Relaxed structures: Fm-3m PbSe(100) on P42/mnm SnO2(100)

5 cells of PbSe(100) on 6 of SnO2(100), with [031] along [010]; the film is strained by −1.1% and −2.2% in the plane and +0.6% along its normal. The learned potential PET-MAD placed the film on the substrate, for up to three pairs of terminations. DFT then relaxed up to 6 Å on each side of the interface, with the rest of the substrate held and the rest of the film rigid, and the same atoms of each slab alone.

The interface (96 O, 40 Pb, 40 Se and 48 Sn atoms), relaxed in r2SCAN+rVV10:
224
Lattice="0 9.5039 0 -9.6145 0 0 0 0 57.6" pbc="T T F"
O -6.41 1.725 7.283
O -3.206 1.725 7.283
O -0.001 1.725 7.283
O -6.41 6.477 7.283
O -3.206 6.477 7.283
O -0.001 6.477 7.283
Sn -8.013 2.321 8.317
Sn -4.808 2.321 8.317
Sn -1.603 2.321 8.317
Sn -8.013 7.073 8.317
Sn -4.808 7.073 8.317
Sn -1.603 7.073 8.317
O -6.41 3.425 9.176
O -3.205 3.425 9.176
O 0 3.425 9.176
O -6.41 8.177 9.176
O -3.205 8.177 9.176
O 0 8.177 9.176
O -8.013 0.973 9.834
O -4.809 0.973 9.834
O -1.604 0.973 9.834
O -8.013 5.725 9.834
O -4.809 5.725 9.834
O -1.604 5.725 9.834
Sn -6.411 0.005 10.719
Sn -3.206 0.005 10.719
Sn -0.001 0.005 10.719
Sn -6.411 4.757 10.719
Sn -3.206 4.757 10.719
Sn -0.001 4.757 10.719
O -8.013 3.822 11.626
O -4.809 3.822 11.626
O -1.604 3.822 11.626
O -8.013 8.574 11.626
O -4.809 8.574 11.626
O -1.604 8.574 11.626
O -6.41 1.451 12.178
O -3.205 1.451 12.178
O 0 1.451 12.178
O -6.41 6.203 12.178
O -3.205 6.203 12.178
O 0 6.203 12.178
Sn -8.012 2.376 13.091
Sn -4.807 2.376 13.091
Sn -1.602 2.376 13.091
Sn -8.012 7.128 13.091
Sn -4.807 7.128 13.091
Sn -1.602 7.128 13.091
O -6.41 3.3 14.014
O -3.205 3.3 14.014
O 0 3.3 14.014
O -6.41 8.052 14.014
O -3.205 8.052 14.014
O 0 8.052 14.014
O -8.012 0.923 14.543
O -4.807 0.923 14.543
O -1.602 0.923 14.543
O -8.012 5.676 14.543
O -4.807 5.676 14.543
O -1.602 5.676 14.543
Sn -6.41 0 15.467
Sn -3.205 0 15.467
Sn 0 0 15.467
Sn -6.41 4.752 15.467
Sn -3.205 4.752 15.467
Sn 0 4.752 15.467
O -8.012 3.828 16.39
O -4.807 3.828 16.39
O -1.602 3.828 16.39
O -8.012 8.58 16.39
O -4.807 8.58 16.39
O -1.602 8.58 16.39
O -6.41 1.452 16.919
O -3.205 1.452 16.919
O 0 1.452 16.919
O -6.41 6.204 16.919
O -3.205 6.204 16.919
O 0 6.204 16.919
Sn -8.012 2.376 17.843
Sn -4.807 2.376 17.843
Sn -1.602 2.376 17.843
Sn -8.012 7.128 17.843
Sn -4.807 7.128 17.843
Sn -1.602 7.128 17.843
O -6.41 3.3 18.766
O -3.205 3.3 18.766
O 0 3.3 18.766
O -6.41 8.052 18.766
O -3.205 8.052 18.766
O 0 8.052 18.766
O -8.012 0.923 19.295
O -4.807 0.923 19.295
O -1.602 0.923 19.295
O -8.012 5.676 19.295
O -4.807 5.676 19.295
O -1.602 5.676 19.295
Sn -6.41 0 20.218
Sn -3.205 0 20.218
Sn 0 0 20.218
Sn -6.41 4.752 20.218
Sn -3.205 4.752 20.218
Sn 0 4.752 20.218
O -8.013 3.825 21.14
O -4.805 3.83 21.147
O -1.604 3.831 21.145
O -8.014 8.586 21.146
O -4.809 8.574 21.148
O -1.599 8.577 21.14
O -6.398 1.44 21.693
O -3.207 1.435 21.712
O -0.012 1.436 21.692
O -9.609 6.191 21.699
O -6.406 6.186 21.705
O -3.212 6.181 21.702
Sn -8.013 2.364 22.579
Sn -4.804 2.396 22.604
Sn -1.608 2.386 22.596
Sn -8.008 7.145 22.59
Sn -4.809 7.12 22.611
Sn -1.602 7.126 22.583
O -6.423 3.345 23.486
O -0.002 3.336 23.486
O -3.195 3.352 23.535
O -6.411 8.098 23.511
O -3.196 8.097 23.468
O -0.002 8.083 23.531
O -8.011 1.021 24.118
O -8 5.826 24.142
O -1.62 5.796 24.137
O -4.809 1.086 24.177
O -1.594 1.053 24.166
O -4.811 5.797 24.21
Sn 0.001 4.738 24.929
Sn -3.204 9.456 24.946
Sn -6.425 4.673 24.998
Sn -6.392 9.463 25.003
Sn 0.001 9.461 25.008
Sn -3.209 4.707 25.056
O -4.83 3.962 26.039
O -8.057 4.095 26.019
O -4.772 8.746 25.965
O -1.554 4.17 26.103
O -1.63 8.819 26.056
O -8 9.002 26.154
Pb -4.544 2.864 28.5
Pb -0.689 4.52 28.634
Pb -2.462 8.454 28.55
Pb -8.276 0.736 28.703
Se -1.608 1.746 28.683
Se -3.491 5.597 28.671
Pb -6.403 6.587 28.707
Se -9.308 7.423 28.743
Se -5.463 9.4 28.837
Se -7.329 3.659 28.858
Pb -1.616 1.755 31.63
Se -6.396 6.527 31.637
Se -8.335 0.798 31.73
Se -4.468 2.739 31.69
Pb -7.346 3.643 31.688
Se -0.638 4.597 31.721
Pb -3.497 5.58 31.657
Pb -9.316 7.441 31.665
Se -2.554 8.416 31.705
Pb -5.423 9.415 31.684
Pb -8.324 0.814 34.815
Se -1.594 1.765 34.815
Pb -4.478 2.715 34.815
Se -7.362 3.665 34.815
Pb -0.632 4.616 34.815
Se -3.517 5.566 34.815
Pb -6.401 6.516 34.815
Se -9.285 7.467 34.815
Pb -2.555 8.417 34.815
Se -5.439 9.368 34.815
Se -8.324 0.814 37.908
Pb -1.594 1.765 37.908
Se -4.478 2.715 37.908
Pb -7.362 3.665 37.908
Se -0.632 4.616 37.908
Pb -3.517 5.566 37.908
Se -6.401 6.516 37.908
Pb -9.285 7.467 37.908
Se -2.555 8.417 37.908
Pb -5.439 9.368 37.908
Pb -8.324 0.814 41
Se -1.594 1.765 41
Pb -4.478 2.715 41
Se -7.362 3.665 41
Pb -0.632 4.616 41
Se -3.517 5.566 41
Pb -6.401 6.516 41
Se -9.285 7.467 41
Pb -2.555 8.417 41
Se -5.439 9.368 41
Se -8.324 0.814 44.092
Pb -1.594 1.765 44.092
Se -4.478 2.715 44.092
Pb -7.362 3.665 44.092
Se -0.632 4.616 44.092
Pb -3.517 5.566 44.092
Se -6.401 6.516 44.092
Pb -9.285 7.467 44.092
Se -2.555 8.417 44.092
Pb -5.439 9.368 44.092
Pb -8.32 0.809 47.297
Se -1.589 1.76 47.288
Pb -4.474 2.71 47.297
Se -7.358 3.661 47.288
Pb -0.629 4.611 47.297
Se -3.512 5.562 47.288
Pb -6.397 6.512 47.297
Se -9.281 7.463 47.288
Pb -2.552 8.412 47.297
Se -5.435 9.364 47.288
Se -8.316 0.809 50.212
Pb -1.593 1.757 50.194
Se -4.47 2.71 50.212
Pb -7.361 3.658 50.194
Se -0.624 4.611 50.212
Pb -3.516 5.559 50.194
Se -6.393 6.511 50.212
Pb -9.284 7.46 50.194
Se -2.547 8.412 50.212
Pb -5.439 9.36 50.194

The strained slab of Fm-3m PbSe(100) alone (40 Pb and 40 Se atoms), relaxed in r2SCAN+rVV10:
80
Lattice="0 9.5039 0 -9.6145 0 0 0 0 34.56" pbc="T T F"
Se -1.596 1.776 6.513
Se -7.363 3.674 6.514
Se -3.517 5.574 6.513
Se -9.286 7.477 6.513
Se -5.441 9.377 6.514
Pb -8.326 0.824 6.573
Pb -4.481 2.724 6.572
Pb -0.633 4.626 6.57
Pb -6.403 6.526 6.574
Pb -2.557 8.427 6.571
Se -8.325 0.825 9.488
Pb -1.596 1.774 9.462
Se -4.48 2.722 9.487
Pb -7.364 3.675 9.461
Se -0.634 4.626 9.486
Pb -3.521 5.574 9.462
Se -6.403 6.525 9.489
Pb -9.287 7.478 9.461
Se -2.558 8.425 9.487
Pb -5.443 9.376 9.462
Pb -8.331 0.826 12.642
Se -1.601 1.776 12.642
Pb -4.485 2.727 12.642
Se -7.37 3.677 12.642
Pb -0.64 4.627 12.642
Se -3.524 5.578 12.642
Pb -6.408 6.528 12.642
Se -9.293 7.479 12.642
Pb -2.562 8.429 12.642
Se -5.447 9.379 12.642
Se -8.331 0.826 15.734
Pb -1.601 1.776 15.734
Se -4.485 2.727 15.734
Pb -7.37 3.677 15.734
Se -0.64 4.627 15.734
Pb -3.524 5.578 15.734
Se -6.408 6.528 15.734
Pb -9.293 7.479 15.734
Se -2.562 8.429 15.734
Pb -5.447 9.379 15.734
Pb -8.331 0.826 18.826
Se -1.601 1.776 18.826
Pb -4.485 2.727 18.826
Se -7.37 3.677 18.826
Pb -0.64 4.627 18.826
Se -3.524 5.578 18.826
Pb -6.408 6.528 18.826
Se -9.293 7.479 18.826
Pb -2.562 8.429 18.826
Se -5.447 9.379 18.826
Se -8.331 0.826 21.919
Pb -1.601 1.776 21.919
Se -4.485 2.727 21.919
Pb -7.37 3.677 21.919
Se -0.64 4.627 21.919
Pb -3.524 5.578 21.919
Se -6.408 6.528 21.919
Pb -9.293 7.479 21.919
Se -2.562 8.429 21.919
Pb -5.447 9.379 21.919
Pb -8.328 0.821 25.123
Se -1.597 1.772 25.114
Pb -4.482 2.722 25.123
Se -7.365 3.673 25.114
Pb -0.636 4.623 25.123
Se -3.519 5.574 25.114
Pb -6.405 6.523 25.123
Se -9.288 7.474 25.114
Pb -2.559 8.424 25.123
Se -5.442 9.375 25.114
Se -8.323 0.821 28.039
Pb -1.6 1.769 28.02
Se -4.478 2.722 28.039
Pb -7.369 3.67 28.02
Se -0.632 4.622 28.039
Pb -3.523 5.571 28.02
Se -6.401 6.523 28.039
Pb -9.292 7.471 28.02
Se -2.555 8.424 28.039
Pb -5.446 9.372 28.02
